Relaxed structures from a DFT study of Ag at the coincidence interface of Cu(111) with Ru(0001)

They can include metastable forms and reference structures, such as a clean host or a free molecule. Learned potentials proposed many of the starting structures, and made any amorphous part.

A periodic cell (AgCu90Ru48), relaxed in r2SCAN with the first 25 atoms held:
139
Lattice="8.8487 2.1895 0 -6.3205 6.5684 0 0 0 23.3596" pbc="T T T"
Ru 1.865 1.82 19.224
Ru -0.64 2.51 19.224
Ru 6.286 2.876 19.211
Ru 3.736 3.631 19.201
Ru 1.248 4.398 19.211
Ru -1.245 5.075 19.206
Ru 5.706 5.415 19.201
Ru -3.764 5.81 19.211
Ru 3.176 6.228 19.201
Ru -6.305 6.564 19.224
Ru 0.625 6.946 19.206
Ru -1.931 7.631 19.206
Cu 0.414 1.442 21.442
Cu 3.009 1.428 21.478
Cu 5.542 1.465 21.459
Cu 1.751 3.516 21.503
Cu -0.872 3.696 21.478
Cu 6.797 3.752 21.503
Cu 0.398 5.747 21.459
Cu -4.779 5.815 21.503
Cu -2.171 5.871 21.459
Cu 1.633 7.959 21.478
Cu 4.341 3.645 21.597
Cu -3.459 3.742 21.597
Cu 2.886 5.696 21.597
Cu 1.688 0.739 0.17
Cu -2.117 2.923 0.217
Cu 0.397 2.897 0.171
Cu 2.968 2.904 0.218
Cu 5.529 2.896 0.229
Cu 8.023 2.889 0.17
Cu -3.391 5.144 0.229
Cu -0.874 5.103 0.185
Cu 1.649 5.053 0.231
Cu -2.087 7.305 0.185
Cu 0.427 7.255 0.185
Cu 2.936 7.267 0.217
Cu 4.212 5.094 0.279
Cu -0.843 2.16 2.249
Cu 1.68 2.188 2.249
Cu -5.877 6.558 2.248
Cu -0.836 6.555 2.245
Cu 4.228 2.185 2.263
Cu 6.769 2.16 2.255
Cu -2.114 4.368 2.264
Cu 0.402 4.354 2.257
Cu 2.946 4.362 2.293
Cu 5.489 4.359 2.292
Cu 1.695 6.543 2.264
Cu -3.362 6.582 2.256
Cu 4.221 6.563 2.293
Cu 0.436 1.448 4.317
Cu 5.495 1.448 4.3
Cu 2.95 1.47 4.306
Cu -3.357 3.632 4.344
Cu -0.841 3.612 4.307
Cu 1.681 3.645 4.332
Cu 4.223 3.638 4.344
Cu 6.758 3.618 4.331
Cu -4.605 5.838 4.329
Cu -2.096 5.827 4.301
Cu 0.435 5.822 4.302
Cu 2.966 5.83 4.344
Cu 1.727 8.018 4.304
Cu -0.822 5.048 6.315
Cu -2.124 7.312 6.314
Cu 0.489 7.313 6.311
Cu 1.705 0.732 6.392
Cu -2.092 2.871 6.396
Cu 0.434 2.898 6.394
Cu 2.943 2.933 6.394
Cu 5.487 2.895 6.393
Cu 8.044 2.907 6.392
Cu -3.33 5.091 6.393
Cu 1.701 5.116 6.396
Cu 4.234 5.097 6.411
Cu 3.008 7.3 6.394
Cu 4.165 2.228 8.441
Cu 6.785 2.239 8.445
Cu -2.08 4.279 8.449
Cu -3.391 6.535 8.445
Ag -0.807 6.559 8.386
Cu 1.8 6.601 8.448
Cu -0.806 2.166 8.493
Cu 1.698 2.179 8.489
Cu 0.494 4.331 8.453
Cu 5.479 4.348 8.481
Cu 2.971 4.402 8.482
Cu 4.276 6.545 8.481
Cu -5.857 6.572 8.489
Cu 2.923 1.317 10.526
Cu 5.379 1.493 10.479
Cu -0.67 3.654 10.54
Cu -2.015 5.703 10.49
Cu 0.561 5.94 10.495
Cu 1.643 8.143 10.533
Cu 0.451 1.45 10.595
Cu -3.293 3.592 10.582
Cu 4.167 3.629 10.576
Cu 1.768 3.664 10.562
Cu 6.713 3.68 10.558
Cu -4.594 5.765 10.558
Cu 3.013 5.896 10.585
Ru 3.397 2.189 12.826
Ru 0.822 2.882 12.815
Ru 7.819 3.244 12.815
Ru -1.718 3.632 12.827
Ru 5.297 4 12.832
Ru 2.735 4.689 12.832
Ru 4.609 6.558 12.833
Ru -4.848 6.931 12.816
Ru 2.111 7.234 12.826
Ru 0.18 5.406 12.855
Ru -2.346 6.218 12.858
Ru -0.378 7.998 12.857
Ru 1.894 1.807 14.94
Ru -0.642 2.529 14.94
Ru 6.319 2.899 14.942
Ru 1.262 4.353 14.944
Ru -1.279 5.082 14.931
Ru -3.802 5.815 14.946
Ru 0.636 6.903 14.932
Ru -1.899 7.65 14.929
Ru 2.528 8.73 14.942
Ru 3.79 3.634 14.958
Ru 5.676 5.448 14.959
Ru 3.162 6.175 14.962
Ru 3.363 2.167 17.1
Ru 0.834 2.902 17.099
Ru 7.788 3.257 17.099
Ru -1.688 3.626 17.1
Ru 5.258 3.984 17.118
Ru 2.728 4.73 17.117
Ru 0.2 5.458 17.08
Ru -2.315 6.185 17.082
Ru 4.639 6.548 17.119
Ru -4.845 6.914 17.1
Ru 2.101 7.28 17.101
Ru -0.429 8 17.082

A periodic cell (AgCu90Ru48), relaxed in r2SCAN with the first 25 atoms held:
139
Lattice="8.8487 2.1895 0 -6.3205 6.5684 0 0 0 23.3596" pbc="T T T"
Ru 1.865 1.82 19.224
Ru -0.64 2.51 19.224
Ru 6.286 2.876 19.211
Ru 3.736 3.631 19.201
Ru 1.248 4.398 19.211
Ru -1.245 5.075 19.206
Ru 5.706 5.415 19.201
Ru -3.764 5.81 19.211
Ru 3.176 6.228 19.201
Ru -6.305 6.564 19.224
Ru 0.625 6.946 19.206
Ru -1.931 7.631 19.206
Cu 0.414 1.442 21.442
Cu 3.009 1.428 21.478
Cu 5.542 1.465 21.459
Cu 1.751 3.516 21.503
Cu -0.872 3.696 21.478
Cu 6.797 3.752 21.503
Cu 0.398 5.747 21.459
Cu -4.779 5.815 21.503
Cu -2.171 5.871 21.459
Cu 1.633 7.959 21.478
Cu 4.341 3.645 21.597
Cu -3.459 3.742 21.597
Cu 2.886 5.696 21.597
Cu 1.684 0.737 0.17
Cu -2.119 2.924 0.215
Cu 0.395 2.897 0.171
Cu 2.966 2.901 0.216
Cu 5.526 2.894 0.228
Cu 8.019 2.89 0.17
Cu -3.394 5.144 0.228
Cu -0.876 5.103 0.186
Cu 1.645 5.053 0.229
Cu -2.09 7.303 0.186
Cu 0.422 7.254 0.186
Cu 2.931 7.266 0.215
Cu 4.209 5.094 0.273
Cu -0.847 2.165 2.247
Cu 1.678 2.183 2.247
Cu -5.889 6.556 2.247
Cu 4.224 2.181 2.264
Cu 6.761 2.16 2.258
Cu -2.118 4.37 2.264
Cu 0.398 4.355 2.258
Cu 2.942 4.36 2.283
Cu 5.484 4.36 2.282
Cu 1.686 6.542 2.265
Cu -3.367 6.578 2.258
Cu -0.842 6.554 2.252
Cu 4.213 6.562 2.283
Cu 0.427 1.446 4.309
Cu 5.488 1.445 4.313
Cu 2.954 1.458 4.312
Cu -3.369 3.635 4.33
Cu -0.847 3.627 4.314
Cu 1.68 3.637 4.319
Cu 4.221 3.638 4.329
Cu 6.752 3.625 4.318
Cu -4.623 5.833 4.318
Cu -2.103 5.828 4.314
Cu 0.424 5.82 4.314
Cu 2.956 5.822 4.33
Cu 1.703 8.009 4.312
Cu 1.702 0.725 6.371
Cu -2.108 2.892 6.374
Cu 0.423 2.905 6.372
Cu 2.956 2.923 6.371
Cu 5.488 2.904 6.379
Cu 8.024 2.899 6.371
Cu -3.357 5.094 6.38
Cu -0.836 5.086 6.363
Cu 1.694 5.097 6.381
Cu 4.223 5.095 6.398
Cu -2.099 7.292 6.361
Cu 0.443 7.286 6.361
Cu 2.979 7.281 6.372
Cu -0.86 2.179 8.416
Cu 1.719 2.204 8.414
Cu 4.199 2.19 8.416
Cu 6.753 2.184 8.426
Cu -2.087 4.333 8.423
Cu 0.446 4.369 8.432
Cu -5.865 6.525 8.414
Cu -3.354 6.543 8.427
Cu -0.823 6.555 8.376
Cu 1.731 6.575 8.421
Cu 2.962 4.392 8.47
Cu 5.471 4.351 8.469
Cu 4.255 6.542 8.47
Cu 5.397 1.44 10.414
Cu -2.012 5.749 10.421
Cu 0.489 5.927 10.426
Cu 2.986 1.328 10.504
Ag 0.44 1.446 10.529
Cu -0.729 3.711 10.518
Cu 1.598 8.066 10.51
Cu -3.293 3.586 10.572
Cu 4.152 3.614 10.568
Cu 6.65 3.634 10.557
Cu 1.749 3.731 10.558
Cu -4.546 5.738 10.558
Cu 2.991 5.904 10.575
Ru 3.385 2.19 12.826
Ru 0.823 2.895 12.848
Ru 7.805 3.241 12.845
Ru -1.717 3.624 12.828
Ru 5.29 4.001 12.832
Ru 2.737 4.692 12.833
Ru 0.187 5.41 12.833
Ru -2.346 6.21 12.834
Ru 4.609 6.554 12.833
Ru -4.84 6.922 12.85
Ru 2.115 7.243 12.827
Ru -0.385 8.004 12.833
Ru 1.896 1.808 14.947
Ru -0.644 2.531 14.947
Ru 6.312 2.897 14.943
Ru 1.262 4.359 14.945
Ru -1.277 5.084 14.92
Ru -3.797 5.812 14.947
Ru 0.632 6.905 14.92
Ru -1.899 7.648 14.917
Ru 2.527 8.727 14.949
Ru 3.788 3.634 14.96
Ru 5.676 5.447 14.962
Ru 3.161 6.176 14.964
Ru 3.365 2.166 17.101
Ru 0.834 2.904 17.101
Ru 7.787 3.257 17.102
Ru -1.689 3.628 17.101
Ru 5.258 3.984 17.118
Ru 2.728 4.73 17.117
Ru 0.199 5.46 17.077
Ru -2.314 6.185 17.079
Ru 4.639 6.548 17.119
Ru -4.845 6.913 17.103
Ru 2.099 7.279 17.101
Ru -0.43 7.999 17.079

A periodic cell (Cu91Ru48), relaxed in r2SCAN with the first 25 atoms held:
139
Lattice="8.8487 2.1895 0 -6.3205 6.5684 0 0 0 23.3596" pbc="T T T"
Ru 1.865 1.82 19.224
Ru -0.64 2.51 19.224
Ru 6.286 2.876 19.211
Ru 3.736 3.631 19.201
Ru 1.248 4.398 19.211
Ru -1.245 5.075 19.206
Ru 5.706 5.415 19.201
Ru -3.764 5.81 19.211
Ru 3.176 6.228 19.201
Ru -6.305 6.564 19.224
Ru 0.625 6.946 19.206
Ru -1.931 7.631 19.206
Cu 0.414 1.442 21.442
Cu 3.009 1.428 21.478
Cu 5.542 1.465 21.459
Cu 1.751 3.516 21.503
Cu -0.872 3.696 21.478
Cu 6.797 3.752 21.503
Cu 0.398 5.747 21.459
Cu -4.779 5.815 21.503
Cu -2.171 5.871 21.459
Cu 1.633 7.959 21.478
Cu 4.341 3.645 21.597
Cu -3.459 3.742 21.597
Cu 2.886 5.696 21.597
Cu 1.684 0.737 0.178
Cu -2.119 2.923 0.223
Cu 0.395 2.897 0.178
Cu 2.964 2.902 0.224
Cu 5.525 2.895 0.235
Cu 8.019 2.891 0.178
Cu -3.393 5.144 0.234
Cu -0.876 5.103 0.192
Cu 1.646 5.055 0.236
Cu -2.091 7.303 0.192
Cu 0.423 7.256 0.192
Cu 2.932 7.268 0.223
Cu 4.209 5.094 0.281
Cu -0.846 2.165 2.263
Cu 1.677 2.183 2.263
Cu 4.222 2.182 2.276
Cu 6.761 2.162 2.27
Cu -2.116 4.369 2.277
Cu 0.399 4.355 2.271
Cu 2.94 4.362 2.297
Cu 5.484 4.359 2.297
Cu 1.687 6.545 2.277
Cu -5.888 6.558 2.264
Cu -3.368 6.579 2.27
Cu -0.842 6.555 2.261
Cu 4.215 6.563 2.297
Cu 0.428 1.447 4.338
Cu 5.487 1.446 4.326
Cu 2.951 1.459 4.334
Cu -3.364 3.633 4.349
Cu -0.845 3.626 4.335
Cu 1.678 3.639 4.342
Cu 4.216 3.637 4.349
Cu 6.752 3.624 4.342
Cu -4.621 5.836 4.341
Cu -2.102 5.829 4.327
Cu 0.425 5.823 4.327
Cu 2.957 5.829 4.349
Cu 1.704 8.014 4.334
Cu 1.701 0.729 6.412
Cu -2.098 2.884 6.406
Cu 0.422 2.905 6.413
Cu 2.942 2.922 6.404
Cu 5.482 2.902 6.399
Cu 8.027 2.901 6.412
Cu -3.35 5.092 6.399
Cu -0.833 5.088 6.379
Cu 1.695 5.107 6.4
Cu 4.224 5.096 6.415
Cu -2.1 7.292 6.378
Cu 0.443 7.291 6.378
Cu 2.983 7.296 6.405
Cu 4.178 2.187 8.437
Cu -2.073 4.319 8.443
Cu -0.823 6.558 8.395
Cu 1.737 6.597 8.442
Cu -0.829 2.158 8.5
Cu 1.684 2.192 8.497
Cu 6.742 2.183 8.451
Cu 5.473 4.348 8.483
Cu 0.449 4.384 8.457
Cu 2.958 4.395 8.483
Cu -3.345 6.536 8.45
Cu 4.258 6.548 8.483
Cu -5.86 6.565 8.498
Cu 5.367 1.443 10.433
Cu -1.999 5.727 10.439
Cu 0.503 5.956 10.445
Cu 2.906 1.326 10.527
Cu -0.69 3.648 10.538
Cu 1.636 8.137 10.534
Cu 0.438 1.449 10.595
Cu -3.294 3.594 10.575
Cu 4.156 3.615 10.572
Cu 1.746 3.684 10.559
Cu 6.691 3.658 10.558
Cu -4.589 5.762 10.557
Cu 2.987 5.901 10.578
Ru 1.472 0.364 12.813
Ru 3.395 2.19 12.825
Ru 0.821 2.881 12.813
Ru 7.819 3.245 12.812
Ru -1.719 3.63 12.827
Ru 5.293 4.002 12.828
Ru 2.737 4.689 12.829
Ru 0.185 5.407 12.835
Ru -2.345 6.215 12.836
Ru 4.608 6.556 12.829
Ru 2.113 7.236 12.825
Ru -0.379 8.002 12.836
Ru 1.894 1.807 14.938
Ru -0.641 2.529 14.939
Ru 6.318 2.898 14.936
Ru 1.262 4.354 14.938
Ru -1.277 5.084 14.92
Ru -3.799 5.815 14.939
Ru 0.634 6.904 14.921
Ru -1.897 7.648 14.918
Ru 2.528 8.73 14.94
Ru 3.79 3.634 14.957
Ru 5.676 5.448 14.958
Ru 3.162 6.175 14.96
Ru 3.365 2.167 17.098
Ru 0.834 2.903 17.097
Ru 7.788 3.257 17.098
Ru -1.688 3.627 17.098
Ru 5.258 3.984 17.116
Ru 2.728 4.73 17.116
Ru 0.2 5.458 17.076
Ru -2.315 6.185 17.078
Ru 4.639 6.549 17.117
Ru -4.845 6.914 17.099
Ru 2.1 7.28 17.098
Ru -0.429 8 17.078

A slab (AgCu90Ru48), relaxed in r2SCAN with the first 25 atoms held:
139
Lattice="8.8487 2.1895 0 -6.3205 6.5684 0 0 0 34.05" pbc="T T F"
Ru 1.866 1.82 12.896
Ru -0.639 2.51 12.896
Ru 6.286 2.876 12.884
Ru 3.737 3.631 12.874
Ru 1.248 4.398 12.884
Ru -1.245 5.075 12.879
Ru 5.706 5.415 12.874
Ru -3.764 5.81 12.884
Ru 3.176 6.228 12.874
Ru -6.305 6.564 12.896
Ru 0.625 6.947 12.879
Ru -1.93 7.631 12.879
Cu 0.414 1.442 15.114
Cu 5.542 1.466 15.132
Cu 0.399 5.747 15.132
Cu -2.17 5.871 15.132
Cu 3.009 1.429 15.15
Cu 1.751 3.516 15.176
Cu -0.872 3.696 15.15
Cu 6.798 3.752 15.176
Cu -4.779 5.815 15.176
Cu 1.633 7.959 15.15
Cu 4.342 3.646 15.269
Cu -3.458 3.742 15.269
Cu 2.887 5.697 15.269
Ru 3.356 2.174 6.508
Ru 0.827 2.9 6.508
Ru 7.784 3.263 6.508
Ru -1.699 3.627 6.508
Ru 5.254 3.995 6.51
Ru 2.726 4.726 6.51
Ru 0.198 5.454 6.504
Ru -2.33 6.185 6.505
Ru 4.624 6.549 6.511
Ru -4.857 6.917 6.508
Ru 2.098 7.28 6.507
Ru -0.433 8.009 6.505
Ru 1.884 1.807 8.612
Ru -0.643 2.534 8.612
Ru 6.308 2.902 8.606
Ru 3.78 3.632 8.605
Ru 1.255 4.361 8.606
Ru -1.275 5.088 8.599
Ru 5.677 5.453 8.605
Ru -3.803 5.819 8.606
Ru 3.151 6.186 8.604
Ru 0.624 6.916 8.599
Ru -1.909 7.646 8.599
Ru 2.519 8.74 8.612
Ru 3.361 2.171 10.775
Ru 0.833 2.907 10.78
Ru 7.784 3.262 10.781
Ru -1.691 3.63 10.775
Ru 5.254 3.99 10.788
Ru 2.728 4.734 10.787
Ru 0.201 5.462 10.753
Ru -2.319 6.185 10.753
Ru 4.636 6.55 10.787
Ru -4.848 6.915 10.78
Ru 2.1 7.283 10.775
Ru -0.433 8.005 10.754
Cu 1.681 0.729 17.213
Cu 0.393 2.889 17.213
Cu 8.015 2.882 17.213
Cu -0.878 5.095 17.229
Cu 0.42 7.248 17.23
Cu -2.094 7.295 17.229
Cu -2.122 2.915 17.257
Cu 2.961 2.893 17.258
Cu 5.521 2.886 17.27
Cu 1.644 5.047 17.27
Cu -3.395 5.135 17.27
Cu 4.206 5.086 17.314
Cu 2.929 7.26 17.258
Cu 6.75 2.148 19.311
Cu -0.855 2.153 19.299
Cu 1.669 2.17 19.299
Cu 4.213 2.166 19.316
Cu 0.392 4.344 19.309
Cu 2.933 4.349 19.332
Cu 5.475 4.346 19.332
Cu -2.125 4.356 19.314
Cu -5.901 6.542 19.301
Cu -0.853 6.541 19.303
Cu 1.676 6.532 19.317
Cu 4.204 6.549 19.333
Cu -3.379 6.562 19.309
Cu 0.407 1.425 21.371
Cu 2.933 1.431 21.373
Cu 5.468 1.425 21.377
Cu -3.383 3.614 21.384
Cu -0.861 3.612 21.372
Cu 1.665 3.617 21.377
Cu 4.202 3.615 21.385
Cu 6.734 3.609 21.381
Cu -4.648 5.809 21.381
Cu -2.122 5.808 21.372
Cu 0.405 5.805 21.376
Cu 2.936 5.806 21.388
Cu 1.678 7.992 21.382
Cu 1.666 0.693 23.44
Cu -2.122 2.882 23.441
Cu 0.402 2.882 23.434
Cu 2.931 2.885 23.435
Cu 5.465 2.882 23.444
Cu -3.388 5.073 23.44
Cu -0.862 5.073 23.436
Cu 1.666 5.076 23.444
Cu 4.197 5.074 23.443
Cu -2.124 7.262 23.434
Cu 7.991 2.88 23.451
Cu 0.407 7.263 23.451
Cu 2.932 7.264 23.456
Cu -0.865 2.142 25.499
Cu 1.665 2.147 25.487
Cu 4.192 2.145 25.486
Cu 6.722 2.145 25.519
Cu -2.127 4.334 25.494
Cu 0.399 4.33 25.49
Cu 2.93 4.333 25.489
Cu 5.455 4.337 25.494
Cu -5.918 6.525 25.52
Cu -3.387 6.526 25.49
Cu -0.86 6.524 25.497
Cu 1.666 6.523 25.521
Cu 4.193 6.527 25.502
Cu 2.922 1.417 27.534
Cu 5.399 1.406 27.542
Cu 0.426 1.466 27.544
Cu -3.389 3.608 27.543
Cu -0.87 3.599 27.541
Cu 1.673 3.606 27.535
Cu 4.193 3.592 27.536
Cu 6.691 3.65 27.546
Cu 0.374 5.739 27.544
Cu 2.964 5.742 27.545
Cu -4.596 5.794 27.546
Cu -2.121 5.786 27.54
Ag 1.665 7.978 27.85

A slab (AgCu91Ru48), relaxed in r2SCAN with the first 25 atoms held:
140
Lattice="8.8487 2.1895 0 -6.3205 6.5684 0 0 0 34.05" pbc="T T F"
Ru 1.866 1.82 12.896
Ru -0.639 2.51 12.896
Ru 6.286 2.876 12.884
Ru 3.737 3.631 12.874
Ru 1.248 4.398 12.884
Ru -1.245 5.075 12.879
Ru 5.706 5.415 12.874
Ru -3.764 5.81 12.884
Ru 3.176 6.228 12.874
Ru -6.305 6.564 12.896
Ru 0.625 6.947 12.879
Ru -1.93 7.631 12.879
Cu 0.414 1.442 15.114
Cu 5.542 1.466 15.132
Cu 0.399 5.747 15.132
Cu -2.17 5.871 15.132
Cu 3.009 1.429 15.15
Cu 1.751 3.516 15.176
Cu -0.872 3.696 15.15
Cu 6.798 3.752 15.176
Cu -4.779 5.815 15.176
Cu 1.633 7.959 15.15
Cu 4.342 3.646 15.269
Cu -3.458 3.742 15.269
Cu 2.887 5.697 15.269
Ag 3.577 7.65 4.237
Ru 1.471 0.37 6.504
Ru 3.357 2.176 6.507
Ru 0.83 2.902 6.507
Ru 7.788 3.26 6.499
Ru -1.698 3.624 6.506
Ru 5.257 3.994 6.509
Ru 2.729 4.73 6.503
Ru 0.197 5.455 6.503
Ru -2.332 6.185 6.497
Ru 4.639 6.535 6.507
Ru 2.079 7.275 6.505
Ru -0.434 8.008 6.503
Ru 1.887 1.814 8.62
Ru -0.643 2.536 8.607
Ru 6.308 2.903 8.6
Ru 3.78 3.631 8.6
Ru 1.255 4.361 8.601
Ru -1.273 5.087 8.594
Ru 5.682 5.448 8.611
Ru -3.801 5.82 8.607
Ru 3.151 6.184 8.607
Ru 0.618 6.915 8.605
Ru -1.908 7.648 8.594
Ru 2.518 8.742 8.614
Ru -2.317 6.185 10.747
Ru 3.362 2.171 10.776
Ru 0.832 2.907 10.781
Ru 7.784 3.263 10.775
Ru -1.691 3.631 10.776
Ru 5.254 3.989 10.789
Ru 2.728 4.733 10.782
Ru 0.202 5.461 10.754
Ru 4.637 6.55 10.782
Ru -4.847 6.916 10.775
Ru 2.099 7.283 10.77
Ru -0.432 8.006 10.754
Cu 1.682 0.729 17.213
Cu 0.393 2.89 17.214
Cu 8.015 2.883 17.213
Cu -0.877 5.096 17.23
Cu 0.42 7.249 17.229
Cu -2.094 7.296 17.229
Cu -2.122 2.917 17.258
Cu 2.962 2.894 17.258
Cu 5.521 2.888 17.271
Cu 1.644 5.048 17.27
Cu -3.395 5.136 17.271
Cu 4.206 5.087 17.314
Cu 2.93 7.26 17.258
Cu -0.855 2.155 19.3
Cu 1.67 2.171 19.299
Cu 4.213 2.169 19.316
Cu 6.75 2.151 19.311
Cu 0.392 4.345 19.31
Cu 5.475 4.349 19.333
Cu -2.125 4.358 19.316
Cu 2.933 4.35 19.333
Cu -5.899 6.545 19.3
Cu -0.852 6.543 19.304
Cu 1.676 6.533 19.315
Cu -3.378 6.565 19.311
Cu 4.205 6.551 19.333
Cu 0.409 1.428 21.37
Cu 2.936 1.435 21.376
Cu 5.468 1.428 21.376
Cu -3.383 3.618 21.388
Cu -0.861 3.613 21.376
Cu 1.667 3.617 21.379
Cu 4.201 3.618 21.387
Cu 6.733 3.613 21.38
Cu -4.645 5.813 21.38
Cu -2.12 5.81 21.376
Cu 0.407 5.805 21.376
Cu 2.937 5.807 21.388
Cu 1.679 7.994 21.376
Cu 1.67 0.699 23.441
Cu -2.122 2.885 23.445
Cu 0.404 2.886 23.441
Cu 2.932 2.888 23.445
Cu 5.463 2.886 23.444
Cu 7.992 2.886 23.441
Cu -3.386 5.078 23.445
Cu -0.859 5.075 23.44
Cu 1.668 5.076 23.444
Cu 4.198 5.077 23.449
Cu -2.123 7.267 23.44
Cu 0.407 7.265 23.44
Cu 2.935 7.267 23.445
Cu -0.861 2.149 25.501
Cu 1.666 2.15 25.5
Cu 4.195 2.149 25.5
Cu 6.724 2.149 25.5
Cu -2.125 4.339 25.501
Cu 0.402 4.338 25.5
Cu 2.93 4.339 25.503
Cu 5.46 4.338 25.503
Cu -5.917 6.529 25.501
Cu -3.389 6.529 25.5
Cu -0.861 6.528 25.498
Cu 1.667 6.529 25.501
Cu 4.196 6.529 25.503
Cu 0.403 1.417 27.543
Cu 2.931 1.417 27.542
Cu 5.46 1.416 27.542
Cu -3.389 3.606 27.545
Cu -0.861 3.606 27.543
Cu 1.666 3.606 27.543
Cu 4.195 3.606 27.544
Cu 6.724 3.606 27.544
Cu -4.653 5.796 27.544
Cu -2.125 5.796 27.542
Cu 0.403 5.796 27.542
Cu 2.931 5.796 27.544
Cu 1.667 7.985 27.543

A slab (AgCu91Ru48), relaxed in r2SCAN with the first 25 atoms held:
140
Lattice="8.8487 2.1895 0 -6.3205 6.5684 0 0 0 34.05" pbc="T T F"
Ru 1.866 1.82 12.896
Ru -0.639 2.51 12.896
Ru 6.286 2.876 12.884
Ru 3.737 3.631 12.874
Ru 1.248 4.398 12.884
Ru -1.245 5.075 12.879
Ru 5.706 5.415 12.874
Ru -3.764 5.81 12.884
Ru 3.176 6.228 12.874
Ru -6.305 6.564 12.896
Ru 0.625 6.947 12.879
Ru -1.93 7.631 12.879
Cu 0.414 1.442 15.114
Cu 5.542 1.466 15.132
Cu 0.399 5.747 15.132
Cu -2.17 5.871 15.132
Cu 3.009 1.429 15.15
Cu 1.751 3.516 15.176
Cu -0.872 3.696 15.15
Cu 6.798 3.752 15.176
Cu -4.779 5.815 15.176
Cu 1.633 7.959 15.15
Cu 4.342 3.646 15.269
Cu -3.458 3.742 15.269
Cu 2.887 5.697 15.269
Ag 2.521 8.735 4.242
Ru 3.356 2.175 6.506
Ru 0.83 2.905 6.501
Ru 7.773 3.277 6.506
Ru -1.697 3.627 6.506
Ru 5.255 3.994 6.508
Ru 2.729 4.728 6.509
Ru 0.198 5.456 6.503
Ru -2.33 6.185 6.503
Ru 4.629 6.547 6.504
Ru -4.837 6.923 6.504
Ru 2.094 7.262 6.505
Ru -0.436 8.009 6.498
Ru 1.888 1.812 8.616
Ru -0.643 2.54 8.616
Ru 6.304 2.903 8.61
Ru 3.78 3.633 8.602
Ru 1.255 4.358 8.599
Ru -1.274 5.088 8.595
Ru 5.675 5.456 8.598
Ru -3.798 5.818 8.609
Ru 3.154 6.182 8.608
Ru 0.621 6.914 8.601
Ru -1.905 7.648 8.592
Ru 2.519 8.741 8.611
Ru 3.362 2.171 10.773
Ru 0.833 2.907 10.78
Ru 7.784 3.263 10.774
Ru -1.692 3.63 10.774
Ru 5.255 3.991 10.787
Ru 2.727 4.734 10.786
Ru 0.202 5.461 10.751
Ru -2.318 6.186 10.751
Ru 4.636 6.55 10.787
Ru -4.846 6.916 10.773
Ru 2.1 7.282 10.768
Ru -0.432 8.005 10.754
Cu 1.682 0.73 17.213
Cu 0.393 2.89 17.213
Cu 8.016 2.883 17.213
Cu -0.877 5.096 17.23
Cu 0.42 7.249 17.229
Cu -2.094 7.296 17.23
Cu -2.122 2.917 17.258
Cu 2.962 2.894 17.258
Cu 5.521 2.888 17.27
Cu 1.644 5.048 17.27
Cu -3.395 5.136 17.271
Cu 4.206 5.087 17.315
Cu 2.929 7.26 17.258
Cu -0.855 2.155 19.3
Cu 1.67 2.171 19.299
Cu 4.213 2.169 19.316
Cu 6.75 2.151 19.31
Cu 0.392 4.345 19.31
Cu 5.475 4.349 19.334
Cu -2.125 4.359 19.317
Cu 2.933 4.351 19.333
Cu -5.899 6.545 19.3
Cu -0.852 6.543 19.305
Cu 1.676 6.533 19.315
Cu -3.378 6.565 19.311
Cu 4.205 6.551 19.333
Cu 0.409 1.428 21.37
Cu 2.936 1.435 21.376
Cu 5.468 1.428 21.376
Cu -3.383 3.618 21.388
Cu -0.861 3.613 21.376
Cu 1.666 3.617 21.379
Cu 4.201 3.618 21.388
Cu 6.733 3.613 21.38
Cu -4.645 5.813 21.38
Cu -2.12 5.811 21.376
Cu 0.406 5.805 21.376
Cu 2.937 5.808 21.388
Cu 1.679 7.995 21.376
Cu 1.67 0.7 23.441
Cu -2.123 2.885 23.445
Cu 0.404 2.886 23.441
Cu 2.932 2.888 23.445
Cu 5.463 2.886 23.444
Cu 7.992 2.886 23.441
Cu -3.386 5.078 23.445
Cu -0.859 5.076 23.44
Cu 1.668 5.076 23.444
Cu 4.198 5.077 23.45
Cu -2.122 7.268 23.44
Cu 0.407 7.266 23.44
Cu 2.935 7.267 23.445
Cu -0.861 2.149 25.501
Cu 4.195 2.15 25.5
Cu 6.724 2.15 25.5
Cu 1.666 2.15 25.5
Cu -2.125 4.339 25.501
Cu 0.402 4.339 25.5
Cu 2.93 4.339 25.503
Cu 5.46 4.339 25.503
Cu -5.917 6.529 25.501
Cu -3.389 6.53 25.5
Cu -0.861 6.529 25.498
Cu 1.667 6.529 25.501
Cu 4.196 6.529 25.503
Cu 0.403 1.417 27.543
Cu 2.931 1.417 27.543
Cu 5.46 1.417 27.542
Cu -3.389 3.607 27.545
Cu -0.861 3.606 27.543
Cu 1.666 3.607 27.543
Cu 4.195 3.606 27.545
Cu 6.724 3.606 27.544
Cu -4.653 5.797 27.544
Cu -2.125 5.796 27.542
Cu 0.403 5.796 27.542
Cu 2.931 5.796 27.544
Cu 1.667 7.986 27.543
